Relaxed structures from a DFT study of the reaction Hf(NMe2)4 → Hf(NMe2)3* + NMe2* (dissociative adsorption) on bare GaN(10-10)

They can include metastable forms and reference structures, such as a clean host or a free molecule. Learned potentials proposed many of the starting structures, and made any amorphous part.

A slab (48 Ga and 48 N atoms), relaxed in r2SCAN+rVV10 with the first 48 atoms held:
96
Lattice="10.8451 0 0 -4.9375 9.0948 0 0 0 30" pbc="T T F"
N 8.517 0.959 6
N 0.464 2.475 6
N 3.256 3.991 6
N 6.048 5.507 6
N -2.005 7.022 6
N 0.787 8.538 6
Ga 1.319 0.9 6.248
Ga 4.111 2.416 6.248
Ga 6.903 3.932 6.249
Ga -1.15 5.448 6.248
Ga 1.642 6.963 6.248
Ga 4.434 8.479 6.248
Ga 6.825 0.746 6.797
Ga -1.228 2.262 6.797
Ga 1.564 3.777 6.797
Ga 4.356 5.293 6.797
Ga -3.697 6.809 6.797
Ga -0.904 8.325 6.797
N 3.105 0.939 6.881
N 5.897 2.455 6.882
N -2.155 3.97 6.882
N 0.637 5.486 6.881
N 3.429 7.002 6.881
N -4.624 8.518 6.881
N 7.118 0.207 8.729
N -0.935 1.723 8.729
N 1.857 3.238 8.729
N 4.649 4.754 8.729
N -3.404 6.27 8.729
N -0.612 7.786 8.729
Ga -0.011 0.02 8.779
Ga 2.781 1.536 8.779
Ga 5.574 3.052 8.779
Ga -2.48 4.567 8.779
Ga 0.313 6.083 8.779
Ga 3.105 7.599 8.779
N 1.699 0.199 9.649
Ga 8.215 1.515 9.622
N 4.491 1.715 9.649
Ga 0.163 3.03 9.622
N 7.283 3.232 9.65
Ga 2.955 4.546 9.622
N -0.77 4.747 9.649
Ga 5.747 6.062 9.622
N 2.023 6.262 9.649
Ga -2.306 7.577 9.622
N 4.815 7.778 9.649
Ga 0.486 9.093 9.622
Ga 1.396 0.757 11.509
N 8.518 0.957 11.48
Ga 4.189 2.273 11.509
N 0.465 2.473 11.48
Ga 6.981 3.788 11.51
N 3.257 3.989 11.48
Ga -1.072 5.305 11.509
N 6.049 5.505 11.48
Ga 1.72 6.82 11.509
N -2.004 7.02 11.479
Ga 4.512 8.336 11.508
N 0.789 8.536 11.48
Ga 6.807 0.779 12.348
Ga -1.246 2.295 12.348
Ga 1.546 3.811 12.347
Ga 4.339 5.327 12.347
Ga -3.714 6.843 12.348
Ga -0.923 8.358 12.347
N 3.091 0.964 12.4
N 5.884 2.48 12.4
N -2.169 3.997 12.4
N 0.622 5.512 12.4
N 3.414 7.028 12.4
N -4.639 8.544 12.4
N 7.132 0.181 14.243
N -0.921 1.697 14.243
N 1.87 3.214 14.243
N 4.663 4.729 14.243
N -3.39 6.246 14.242
N -0.599 7.759 14.243
Ga 2.797 1.506 14.334
Ga 5.59 3.021 14.333
Ga -2.462 4.538 14.333
Ga 0.33 6.053 14.333
Ga 3.121 7.569 14.333
Ga -4.932 9.085 14.333
Ga 5.345 0.142 14.874
Ga 8.137 1.659 14.875
Ga 0.083 3.176 14.873
Ga 2.876 4.692 14.874
Ga 5.667 6.209 14.873
Ga -2.386 7.724 14.873
N 1.697 0.202 15.13
N 4.49 1.716 15.13
N 7.283 3.234 15.128
N -0.77 4.75 15.13
N 2.021 6.266 15.13
N 4.813 7.782 15.129

A slab (8 C, 48 Ga, 24 H, 1 Hf and 52 N atoms), relaxed in r2SCAN+rVV10 with the first 48 atoms held:
133
Lattice="10.8451 0 0 -4.9375 9.0948 0 0 0 30" pbc="T T F"
N 8.517 0.959 6
N 0.464 2.475 6
N 3.256 3.991 6
N 6.048 5.507 6
N -2.005 7.022 6
N 0.787 8.538 6
Ga 1.319 0.9 6.248
Ga 4.111 2.416 6.248
Ga 6.903 3.932 6.249
Ga -1.15 5.448 6.248
Ga 1.642 6.963 6.248
Ga 4.434 8.479 6.248
Ga 6.825 0.746 6.797
Ga -1.228 2.262 6.797
Ga 1.564 3.777 6.797
Ga 4.356 5.293 6.797
Ga -3.697 6.809 6.797
Ga -0.904 8.325 6.797
N 3.105 0.939 6.881
N 5.897 2.455 6.882
N -2.155 3.97 6.882
N 0.637 5.486 6.881
N 3.429 7.002 6.881
N -4.624 8.518 6.881
N 7.118 0.207 8.729
N -0.935 1.723 8.729
N 1.857 3.238 8.729
N 4.649 4.754 8.729
N -3.404 6.27 8.729
N -0.612 7.786 8.729
Ga -0.011 0.02 8.779
Ga 2.781 1.536 8.779
Ga 5.574 3.052 8.779
Ga -2.48 4.567 8.779
Ga 0.313 6.083 8.779
Ga 3.105 7.599 8.779
N 1.699 0.199 9.649
Ga 8.215 1.515 9.622
N 4.491 1.715 9.649
Ga 0.163 3.03 9.622
N 7.283 3.232 9.65
Ga 2.955 4.546 9.622
N -0.77 4.747 9.649
Ga 5.747 6.062 9.622
N 2.023 6.262 9.649
Ga -2.306 7.577 9.622
N 4.815 7.778 9.649
Ga 0.486 9.093 9.622
Ga 1.41 0.749 11.523
N 8.522 0.959 11.473
Ga 4.169 2.278 11.48
N 0.469 2.469 11.48
Ga 6.99 3.806 11.481
N 3.255 3.997 11.474
Ga -1.087 5.313 11.521
N 6.056 5.508 11.473
Ga 1.71 6.817 11.508
N -2.012 7.03 11.503
Ga 4.523 8.341 11.508
N 0.776 8.525 11.47
Ga 6.81 0.735 12.341
Ga -1.239 2.285 12.341
N 5.899 2.457 12.323
Ga 1.544 3.815 12.342
Ga 4.342 5.36 12.34
N 3.115 0.977 12.429
N 8.658 3.982 12.437
N 0.607 5.513 12.415
Ga 7.117 6.83 12.401
N 3.407 7.043 12.381
Ga -0.906 8.357 12.396
N -4.631 8.547 12.412
Ga 5.547 3.051 14.101
N 7.122 0.18 14.199
N -0.917 1.698 14.249
N 1.867 3.207 14.236
N 4.65 4.746 14.169
Ga 2.837 1.519 14.344
Ga 0.311 6.078 14.35
N 7.431 6.234 14.277
Ga 3.158 7.569 14.318
N -0.583 7.814 14.295
Ga 8.352 4.542 14.354
Ga 5.92 9.046 14.353
Ga 8.146 1.61 14.823
Ga 2.88 4.695 14.824
Ga 0.088 3.179 14.869
Ga -2.383 7.708 14.887
Ga 5.426 0.112 15.144
N 1.725 0.214 15.143
N 2.024 6.263 15.11
N 4.83 7.753 15.137
N 4.55 1.847 15.191
N 7.192 3.17 15.193
N -0.791 4.742 15.155
Ga 5.679 6.086 15.171
H 2.663 2.145 16.91
N 5.838 5.182 16.948
N 5.821 0.231 17.047
Hf 5.788 2.703 16.987
H 7.967 5.297 16.98
H 8.901 3.396 17.136
H 2.992 9.031 17.054
H 2.048 7.555 17.239
H 3.73 0.115 17.384
H 3.773 5.459 17.411
C 7.104 5.666 17.537
H 7.138 6.768 17.547
C 2.086 8.617 17.508
H 4.775 6.89 17.664
H -0.326 7.687 17.672
C 4.755 5.797 17.752
C -0.279 8.782 17.771
C 2.762 2.596 17.896
H 2.179 3.536 17.922
H 9.372 1.958 18.079
C 8.756 2.874 18.081
N 4.153 2.82 18.241
N 7.356 2.568 18.318
H 2.281 1.912 18.612
H 7.206 5.324 18.573
H 2.191 8.703 18.592
H 4.86 5.529 18.805
H -0.224 9.02 18.84
H -1.683 3.522 18.872
C 7.228 1.963 19.633
C 4.219 3.243 19.629
H 7.968 1.164 19.779
H 6.237 1.53 19.782
H 3.528 4.075 19.827
H 5.222 3.572 19.903
H 3.933 2.423 20.306
H 7.397 2.702 20.431

A slab (8 C, 48 Ga, 24 H, 1 Hf and 52 N atoms), relaxed in r2SCAN+rVV10 with the first 48 atoms held:
133
Lattice="10.8451 0 0 -4.9375 9.0948 0 0 0 30" pbc="T T F"
N 8.517 0.959 6
N 0.464 2.475 6
N 3.256 3.991 6
N 6.048 5.507 6
N -2.005 7.022 6
N 0.787 8.538 6
Ga 1.319 0.9 6.248
Ga 4.111 2.416 6.248
Ga 6.903 3.932 6.249
Ga -1.15 5.448 6.248
Ga 1.642 6.963 6.248
Ga 4.434 8.479 6.248
Ga 6.825 0.746 6.797
Ga -1.228 2.262 6.797
Ga 1.564 3.777 6.797
Ga 4.356 5.293 6.797
Ga -3.697 6.809 6.797
Ga -0.904 8.325 6.797
N 3.105 0.939 6.881
N 5.897 2.455 6.882
N -2.155 3.97 6.882
N 0.637 5.486 6.881
N 3.429 7.002 6.881
N -4.624 8.518 6.881
N 7.118 0.207 8.729
N -0.935 1.723 8.729
N 1.857 3.238 8.729
N 4.649 4.754 8.729
N -3.404 6.27 8.729
N -0.612 7.786 8.729
Ga -0.011 0.02 8.779
Ga 2.781 1.536 8.779
Ga 5.574 3.052 8.779
Ga -2.48 4.567 8.779
Ga 0.313 6.083 8.779
Ga 3.105 7.599 8.779
N 1.699 0.199 9.649
Ga 8.215 1.515 9.622
N 4.491 1.715 9.649
Ga 0.163 3.03 9.622
N 7.283 3.232 9.65
Ga 2.955 4.546 9.622
N -0.77 4.747 9.649
Ga 5.747 6.062 9.622
N 2.023 6.262 9.649
Ga -2.306 7.577 9.622
N 4.815 7.778 9.649
Ga 0.486 9.093 9.622
Ga 1.412 0.748 11.527
N 8.521 0.958 11.473
Ga 4.167 2.276 11.481
N 0.471 2.468 11.475
Ga 6.991 3.806 11.482
N 3.255 3.997 11.473
Ga -1.088 5.314 11.522
N 6.057 5.508 11.473
Ga 1.71 6.816 11.508
N -2.013 7.03 11.504
Ga 4.524 8.342 11.507
N 0.774 8.524 11.472
Ga 6.808 0.736 12.337
Ga -1.237 2.287 12.335
N 5.897 2.457 12.32
Ga 1.544 3.812 12.337
Ga 4.344 5.36 12.336
N 3.114 0.98 12.44
N 8.659 3.984 12.44
N 0.608 5.511 12.416
Ga 7.117 6.828 12.403
N 3.409 7.043 12.381
Ga -0.908 8.358 12.397
N -4.631 8.545 12.416
Ga 5.55 3.052 14.1
N 7.125 0.179 14.197
N -0.913 1.698 14.235
N 1.865 3.209 14.23
N 4.647 4.747 14.168
N 7.425 6.234 14.287
Ga 3.159 7.571 14.316
N -0.588 7.812 14.294
Ga 2.838 1.523 14.367
Ga 8.349 4.542 14.365
Ga 0.308 6.078 14.35
Ga 5.92 9.045 14.356
Ga 8.148 1.619 14.8
Ga 2.871 4.708 14.803
Ga 0.085 3.18 14.861
Ga -2.388 7.709 14.892
Ga 5.431 0.102 15.138
N 2.02 6.274 15.115
N 1.721 0.217 15.156
N 4.566 1.843 15.196
N 7.187 3.168 15.182
N -0.79 4.742 15.161
Ga 5.671 6.083 15.177
N 4.827 7.755 15.152
H 2.892 3.47 16.777
N 5.8 0.199 17.049
H 8.814 1.534 17.032
Hf 5.795 2.673 17.006
H 7.97 5.117 17.012
N 5.835 5.158 16.957
H 2.912 8.714 16.997
H 3.7 0.229 17.372
H 3.796 5.627 17.364
H -3.602 6.704 17.402
C 7.132 5.611 17.508
H 1.818 7.469 17.556
H -0.47 7.722 17.578
C 2.007 8.548 17.585
C -0.348 8.806 17.737
H 2.16 2.282 17.84
C 2.861 3.133 17.82
C 4.787 5.784 17.795
H -1.371 2.933 17.892
H 4.933 6.869 17.858
C 8.76 2.097 17.973
N 7.425 2.567 18.256
N 4.177 2.752 18.269
H 2.428 3.951 18.415
H 7.198 5.398 18.578
H 2.207 8.853 18.62
H 9.131 1.403 18.742
H 4.793 5.361 18.805
H -0.275 8.967 18.818
C 7.385 3.083 19.612
C 4.121 2.368 19.664
H 3.32 1.632 19.833
H 6.446 3.601 19.816
H 8.198 3.803 19.784
H 5.056 1.911 19.99
H 3.912 3.227 20.321
H 7.5 2.282 20.359

A slab (8 C, 48 Ga, 24 H, 1 Hf and 52 N atoms), relaxed in r2SCAN+rVV10 with the first 48 atoms held:
133
Lattice="10.8451 0 0 -4.9375 9.0948 0 0 0 30" pbc="T T F"
N 8.517 0.959 6
N 0.464 2.475 6
N 3.256 3.991 6
N 6.048 5.507 6
N -2.005 7.022 6
N 0.787 8.538 6
Ga 1.319 0.9 6.248
Ga 4.111 2.416 6.248
Ga 6.903 3.932 6.249
Ga -1.15 5.448 6.248
Ga 1.642 6.963 6.248
Ga 4.434 8.479 6.248
Ga 6.825 0.746 6.797
Ga -1.228 2.262 6.797
Ga 1.564 3.777 6.797
Ga 4.356 5.293 6.797
Ga -3.697 6.809 6.797
Ga -0.904 8.325 6.797
N 3.105 0.939 6.881
N 5.897 2.455 6.882
N -2.155 3.97 6.882
N 0.637 5.486 6.881
N 3.429 7.002 6.881
N -4.624 8.518 6.881
N 7.118 0.207 8.729
N -0.935 1.723 8.729
N 1.857 3.238 8.729
N 4.649 4.754 8.729
N -3.404 6.27 8.729
N -0.612 7.786 8.729
Ga -0.011 0.02 8.779
Ga 2.781 1.536 8.779
Ga 5.574 3.052 8.779
Ga -2.48 4.567 8.779
Ga 0.313 6.083 8.779
Ga 3.105 7.599 8.779
N 1.699 0.199 9.649
Ga 8.215 1.515 9.622
N 4.491 1.715 9.649
Ga 0.163 3.03 9.622
N 7.283 3.232 9.65
Ga 2.955 4.546 9.622
N -0.77 4.747 9.649
Ga 5.747 6.062 9.622
N 2.023 6.262 9.649
Ga -2.306 7.577 9.622
N 4.815 7.778 9.649
Ga 0.486 9.093 9.622
Ga 1.412 0.749 11.527
N 8.521 0.958 11.472
Ga 4.167 2.276 11.481
N 0.471 2.468 11.475
Ga 6.992 3.806 11.482
N 3.255 3.997 11.473
Ga -1.087 5.314 11.522
N 6.057 5.509 11.473
Ga 1.71 6.816 11.508
N -2.013 7.031 11.504
Ga 4.524 8.342 11.507
N 0.775 8.524 11.472
Ga 6.808 0.736 12.339
Ga -1.238 2.287 12.335
N 5.897 2.457 12.318
Ga 1.543 3.812 12.337
Ga 4.343 5.36 12.336
N 3.114 0.98 12.44
N 8.659 3.984 12.439
N 0.608 5.512 12.416
Ga 7.117 6.828 12.404
N 3.408 7.043 12.381
Ga -0.908 8.358 12.397
N -4.631 8.545 12.416
Ga 5.551 3.052 14.099
N 7.125 0.18 14.2
N -0.914 1.699 14.234
N 1.866 3.209 14.231
N 4.646 4.747 14.167
N 7.425 6.235 14.285
Ga 3.159 7.571 14.316
N -0.589 7.812 14.293
Ga 2.839 1.523 14.367
Ga 8.349 4.543 14.363
Ga 0.308 6.079 14.35
Ga 5.919 9.046 14.355
Ga 8.148 1.621 14.804
Ga 2.871 4.709 14.804
Ga 0.085 3.18 14.861
Ga -2.388 7.71 14.892
Ga 5.43 0.1 15.14
N 2.02 6.274 15.115
N 1.721 0.217 15.156
N 4.567 1.843 15.196
N 7.187 3.171 15.177
N -0.791 4.742 15.161
Ga 5.671 6.082 15.176
N 4.827 7.756 15.152
H 2.869 3.415 16.779
H 8.762 1.419 17.019
Hf 5.792 2.674 17.001
H 7.97 5.118 17.014
N 5.836 5.158 16.955
H 2.877 8.645 17.006
N 5.783 0.191 17.052
H 3.679 0.256 17.353
H 3.794 5.621 17.361
H -3.601 6.708 17.39
C 7.132 5.616 17.505
H 1.75 7.448 17.599
H -0.516 7.742 17.587
C 1.97 8.521 17.601
C -0.379 8.826 17.734
H -1.373 2.866 17.761
C 2.859 3.124 17.836
C 4.785 5.784 17.791
C 8.753 2.045 17.922
H 2.16 2.274 17.906
H 4.926 6.87 17.851
N 7.436 2.546 18.23
N 4.185 2.761 18.276
H 2.436 3.964 18.406
H 7.195 5.413 18.577
H 2.183 8.844 18.628
H 9.15 1.394 18.715
H 4.794 5.364 18.803
H -0.315 9.001 18.812
C 7.436 3.089 19.576
C 4.151 2.413 19.682
H 8.262 3.802 19.714
H 6.509 3.624 19.792
H 3.356 1.68 19.882
H 5.092 1.968 20.005
H 7.557 2.302 20.337
H 3.948 3.289 20.32

A slab (8 C, 48 Ga, 24 H, 1 Hf and 52 N atoms), relaxed in r2SCAN+rVV10 with the first 48 atoms held:
133
Lattice="10.8451 0 0 -4.9375 9.0948 0 0 0 30" pbc="T T F"
N 8.517 0.959 6
N 0.464 2.475 6
N 3.256 3.991 6
N 6.048 5.507 6
N -2.005 7.022 6
N 0.787 8.538 6
Ga 1.319 0.9 6.248
Ga 4.111 2.416 6.248
Ga 6.903 3.932 6.249
Ga -1.15 5.448 6.248
Ga 1.642 6.964 6.248
Ga 4.434 8.479 6.248
Ga 6.825 0.746 6.797
Ga -1.228 2.262 6.797
Ga 1.564 3.777 6.797
Ga 4.356 5.293 6.797
Ga -3.697 6.809 6.797
Ga -0.904 8.325 6.797
N 3.105 0.939 6.881
N 5.898 2.455 6.882
N -2.156 3.97 6.882
N 0.637 5.486 6.881
N 3.429 7.002 6.882
N -4.624 8.518 6.882
N 7.118 0.207 8.729
N -0.935 1.723 8.729
N 1.857 3.238 8.729
N 4.649 4.754 8.729
N -3.404 6.27 8.729
N -0.612 7.786 8.729
Ga -0.011 0.02 8.779
Ga 2.781 1.536 8.779
Ga 5.574 3.052 8.779
Ga -2.48 4.567 8.779
Ga 0.313 6.083 8.779
Ga 3.105 7.599 8.779
N 1.699 0.199 9.649
Ga 8.215 1.515 9.622
N 4.491 1.715 9.649
Ga 0.162 3.03 9.622
N 7.283 3.232 9.65
Ga 2.955 4.546 9.622
N -0.77 4.747 9.649
Ga 5.746 6.062 9.622
N 2.023 6.262 9.649
Ga -2.306 7.578 9.622
N 4.815 7.778 9.649
Ga 0.486 9.093 9.622
Ga 1.399 0.762 11.504
N 8.509 0.958 11.485
Ga 4.187 2.284 11.491
N 0.475 2.48 11.485
Ga 6.975 3.79 11.507
N 3.255 3.989 11.474
Ga -1.073 5.306 11.509
N 6.038 5.5 11.479
Ga 1.721 6.819 11.505
N -2 7.026 11.48
Ga 4.508 8.338 11.507
N 0.791 8.533 11.47
Ga -1.242 2.294 12.334
Ga 7.129 6.837 12.33
Ga 6.795 0.756 12.37
N 3.11 0.969 12.396
N 5.873 2.468 12.406
Ga 1.563 3.823 12.377
N 8.671 3.993 12.404
Ga 4.318 5.322 12.369
N 0.621 5.513 12.397
N 3.413 7.034 12.397
Ga -0.899 8.354 12.362
N -4.634 8.545 12.396
N 7.1 0.183 14.248
N -0.918 1.701 14.238
N 4.647 4.735 14.223
N 7.449 6.238 14.233
N -0.585 7.777 14.225
Ga 2.782 1.519 14.26
Ga 5.586 3.049 14.275
N 1.879 3.228 14.253
Ga 8.379 4.534 14.331
Ga 0.361 6.057 14.32
Ga 3.103 7.551 14.325
Ga -4.928 9.085 14.32
Ga 8.135 1.641 14.835
Ga 0.088 3.19 14.849
Ga 5.651 6.212 14.835
Ga -2.367 7.706 14.828
Ga 5.391 0.027 15.121
N 1.728 0.195 15.096
N 7.268 3.215 15.134
N -0.774 4.76 15.134
N 2.028 6.258 15.146
N 4.81 7.795 15.131
N 4.472 1.755 15.207
Ga 2.925 4.622 15.152
H 0.996 1.652 17.023
N 3.417 4.043 17.019
H 5.428 4.743 16.966
H 0.138 6.798 17.043
N 0.44 8.913 17.086
H 4.196 6.03 17.18
H -1.342 7.777 17.245
H 7.326 0.622 17.308
Hf 4.232 1.867 17.328
H 2.323 7.944 17.28
C 4.47 4.997 17.437
H 7.183 2.972 17.458
H 1.367 3.776 17.526
C -0.28 7.698 17.505
C 1.807 8.846 17.627
H 1.984 5.402 17.805
H 0.772 0.156 17.891
C 2.237 4.338 17.864
C 1.181 1.171 17.984
N 2.596 1.152 18.283
C 6.914 2.993 18.517
H 4.632 4.947 18.518
H -0.23 7.58 18.593
N 5.556 2.531 18.729
H 1.788 8.86 18.723
H 0.621 1.702 18.77
H 7.031 4.034 18.858
H 2.428 4.072 18.911
H 7.639 2.387 19.083
C 2.838 0.426 19.518
H -2.487 8.494 19.454
H 3.907 0.355 19.738
C 5.173 2.729 20.114
H 4.114 2.522 20.276
H 2.351 0.912 20.378
H 5.352 3.77 20.423
H 5.753 2.089 20.797

A slab (8 C, 48 Ga, 24 H, 1 Hf and 52 N atoms), relaxed in r2SCAN+rVV10 with the first 48 atoms held:
133
Lattice="10.8451 0 0 -4.9375 9.0948 0 0 0 30" pbc="T T F"
N 8.517 0.959 6
N 0.464 2.475 6
N 3.256 3.991 6
N 6.048 5.507 6
N -2.005 7.022 6
N 0.787 8.538 6
Ga 1.319 0.9 6.248
Ga 4.111 2.416 6.248
Ga 6.903 3.932 6.249
Ga -1.15 5.448 6.248
Ga 1.642 6.963 6.248
Ga 4.434 8.479 6.248
Ga 6.825 0.746 6.797
Ga -1.228 2.262 6.797
Ga 1.564 3.777 6.797
Ga 4.356 5.293 6.797
Ga -3.697 6.809 6.797
Ga -0.904 8.325 6.797
N 3.105 0.939 6.881
N 5.897 2.455 6.882
N -2.155 3.97 6.882
N 0.637 5.486 6.881
N 3.429 7.002 6.881
N -4.624 8.518 6.881
N 7.118 0.207 8.729
N -0.935 1.723 8.729
N 1.857 3.238 8.729
N 4.649 4.754 8.729
N -3.404 6.27 8.729
N -0.612 7.786 8.729
Ga -0.011 0.02 8.779
Ga 2.781 1.536 8.779
Ga 5.574 3.052 8.779
Ga -2.48 4.567 8.779
Ga 0.313 6.083 8.779
Ga 3.105 7.599 8.779
N 1.699 0.199 9.649
Ga 8.215 1.515 9.622
N 4.491 1.715 9.649
Ga 0.163 3.03 9.622
N 7.283 3.232 9.65
Ga 2.955 4.546 9.622
N -0.77 4.747 9.649
Ga 5.747 6.062 9.622
N 2.023 6.262 9.649
Ga -2.306 7.577 9.622
N 4.815 7.778 9.649
Ga 0.486 9.093 9.622
Ga 1.394 0.772 11.506
N 8.521 0.96 11.478
Ga 4.173 2.27 11.477
N 0.462 2.488 11.491
Ga 6.989 3.806 11.476
N 3.252 3.984 11.472
Ga -1.079 5.292 11.532
N 6.046 5.51 11.468
Ga 1.701 6.821 11.504
N -1.992 7.022 11.485
Ga 4.511 8.347 11.505
N 0.795 8.545 11.486
N 5.908 2.45 12.319
Ga 4.306 5.352 12.321
Ga -3.707 6.842 12.329
Ga 6.846 0.74 12.411
N 3.104 0.968 12.408
Ga 9.589 2.284 12.379
Ga 1.559 3.818 12.391
N 0.615 5.51 12.413
N 3.395 7.047 12.381
Ga -0.896 8.356 12.374
N -4.629 8.547 12.397
N 8.636 3.982 12.453
Ga 5.574 3.06 14.068
N 4.675 4.754 14.141
N 9.901 1.735 14.235
N 7.461 6.224 14.243
Ga -0.002 0.027 14.311
N 7.137 0.209 14.291
Ga 2.788 1.523 14.293
N 1.89 3.235 14.272
Ga 3.082 7.546 14.318
N -0.588 7.771 14.259
Ga 8.339 4.492 14.379
Ga 0.349 6.035 14.351
Ga 5.656 6.225 14.781
Ga -2.38 7.713 14.845
Ga 0.099 3.176 14.896
Ga 5.401 0.038 15.095
N 1.709 0.206 15.124
N 4.523 1.785 15.092
Ga 2.989 4.611 15.122
N -0.805 4.746 15.142
N 4.808 7.787 15.067
Ga 8.242 1.511 15.227
N 2.04 6.221 15.155
N 7.097 3.184 15.318
Hf 5.63 2.506 16.777
N 3.818 3.956 16.874
H 3.275 0.481 17.013
H 2.383 2.396 17.028
N 5.395 0.219 17.076
N 8.68 1.417 17.098
H -0.358 2.552 17.084
H -1.843 3.518 17.104
H 5.05 5.654 17.271
H 4.154 8.426 17.259
H -1.124 7.947 17.442
H 2.344 8.437 17.35
H 10.474 0.357 17.504
C 9.431 2.589 17.474
C 2.74 3.254 17.602
H 3.333 5.91 17.578
C -0.902 9.02 17.56
C 9.389 0.283 17.689
C 4.141 5.172 17.652
H 1.889 3.928 17.772
H 1.007 7.476 17.949
C 1.392 8.498 17.856
H 7.168 4.23 18.016
H 3.943 0.143 18.629
H -1.289 2.652 18.564
H 3.087 2.905 18.582
H 4.314 4.922 18.702
H 9.234 0.268 18.778
N 5.842 2.776 18.798
H 1.547 8.92 18.855
C 6.81 3.841 18.983
H 7.7 3.498 19.528
H 6.386 4.697 19.529
H 4.625 1.506 19.937
C 5.364 2.297 20.067
H 6.184 1.89 20.679
H 4.894 3.1 20.659

A slab (8 C, 48 Ga, 24 H, 1 Hf and 52 N atoms), relaxed in r2SCAN+rVV10 with the first 48 atoms held:
133
Lattice="10.8451 0 0 -4.9375 9.0948 0 0 0 30" pbc="T T F"
N 8.517 0.959 6
N 0.464 2.475 6
N 3.256 3.991 6
N 6.048 5.507 6
N -2.005 7.022 6
N 0.787 8.538 6
Ga 1.319 0.9 6.248
Ga 4.111 2.416 6.248
Ga 6.903 3.932 6.249
Ga -1.15 5.448 6.248
Ga 1.642 6.963 6.248
Ga 4.434 8.479 6.248
Ga 6.825 0.746 6.797
Ga -1.228 2.262 6.797
Ga 1.564 3.777 6.797
Ga 4.356 5.293 6.797
Ga -3.697 6.809 6.797
Ga -0.904 8.325 6.797
N 3.105 0.939 6.881
N 5.897 2.455 6.882
N -2.155 3.97 6.882
N 0.637 5.486 6.881
N 3.429 7.002 6.881
N -4.624 8.518 6.881
N 7.118 0.207 8.729
N -0.935 1.723 8.729
N 1.857 3.238 8.729
N 4.649 4.754 8.729
N -3.404 6.27 8.729
N -0.612 7.786 8.729
Ga -0.011 0.02 8.779
Ga 2.781 1.536 8.779
Ga 5.574 3.052 8.779
Ga -2.48 4.567 8.779
Ga 0.313 6.083 8.779
Ga 3.105 7.599 8.779
N 1.699 0.199 9.649
Ga 8.215 1.515 9.622
N 4.491 1.715 9.649
Ga 0.163 3.03 9.622
N 7.283 3.232 9.65
Ga 2.955 4.546 9.622
N -0.77 4.747 9.649
Ga 5.747 6.062 9.622
N 2.023 6.262 9.649
Ga -2.306 7.577 9.622
N 4.815 7.778 9.649
Ga 0.486 9.093 9.622
Ga 1.391 0.769 11.519
N 8.534 0.953 11.466
Ga 4.155 2.284 11.464
N 0.46 2.483 11.489
Ga 6.993 3.821 11.463
N 3.261 4.005 11.488
Ga -1.082 5.301 11.519
N 6.034 5.509 11.488
Ga 1.717 6.813 11.51
N -2.015 7.022 11.488
Ga 4.526 8.334 11.51
N 0.791 8.533 11.476
N 5.901 2.437 12.272
Ga -0.914 8.351 12.34
Ga 6.858 0.736 12.354
N 3.117 0.978 12.429
Ga 9.589 2.272 12.388
Ga 1.553 3.824 12.372
N 8.65 3.981 12.421
Ga 4.326 5.352 12.412
N 0.607 5.517 12.407
Ga 7.109 6.841 12.38
N 3.408 7.044 12.395
N -4.631 8.559 12.416
Ga 5.609 3.063 13.998
N 7.139 0.226 14.237
N 1.867 3.226 14.235
N -3.386 6.248 14.235
Ga 2.781 1.539 14.319
N 9.867 1.713 14.262
Ga 8.35 4.528 14.32
N 4.662 4.725 14.271
Ga 0.341 6.057 14.34
Ga 3.133 7.558 14.331
N -0.592 7.806 14.264
Ga 5.88 9.088 14.354
Ga 0.076 3.161 14.849
Ga 5.387 0.157 14.867
Ga -2.395 7.726 14.851
N 1.712 0.22 15.144
Ga 2.88 4.634 15.114
N -0.794 4.738 15.125
Ga 5.741 6.137 15.139
N 2.016 6.274 15.123
N 4.828 7.749 15.123
Ga 8.163 1.576 15.222
N 4.567 1.83 15.221
N 7.118 3.244 15.181
Hf 5.454 3.238 16.681
H 2.655 1.892 16.827
H 8.112 4.436 16.934
N 3.298 3.943 16.963
N 6.184 5.401 17.035
H -2.669 6.195 16.972
N 8.333 1.185 17.066
H 3.371 8.145 17.093
H 1.385 3.057 17.225
H 1.791 8.926 17.199
H 10.419 0.695 17.287
C 7.63 5.317 17.35
H -0.855 2.424 17.386
C 2.447 2.808 17.373
H 3.186 6.003 17.482
C 2.844 9.018 17.503
C 9.647 1.408 17.629
H 4.745 6.86 17.65
C 2.944 5.034 17.9
C 5.692 6.448 17.966
H 6.398 7.288 17.97
H 4.12 0.754 18.115
H 1.86 5.04 18.057
N 5.585 2.238 18.418
H 2.573 2.613 18.443
H 7.77 5.318 18.436
H 2.858 8.943 18.601
H 9.613 1.349 18.729
C 4.808 1.105 18.885
H 3.437 4.896 18.869
H 7.253 3.395 18.993
H 5.615 6.06 18.988
H 5.467 0.272 19.158
C 6.616 2.596 19.376
H 7.272 1.743 19.585
H 4.217 1.362 19.776
H 6.174 2.936 20.323
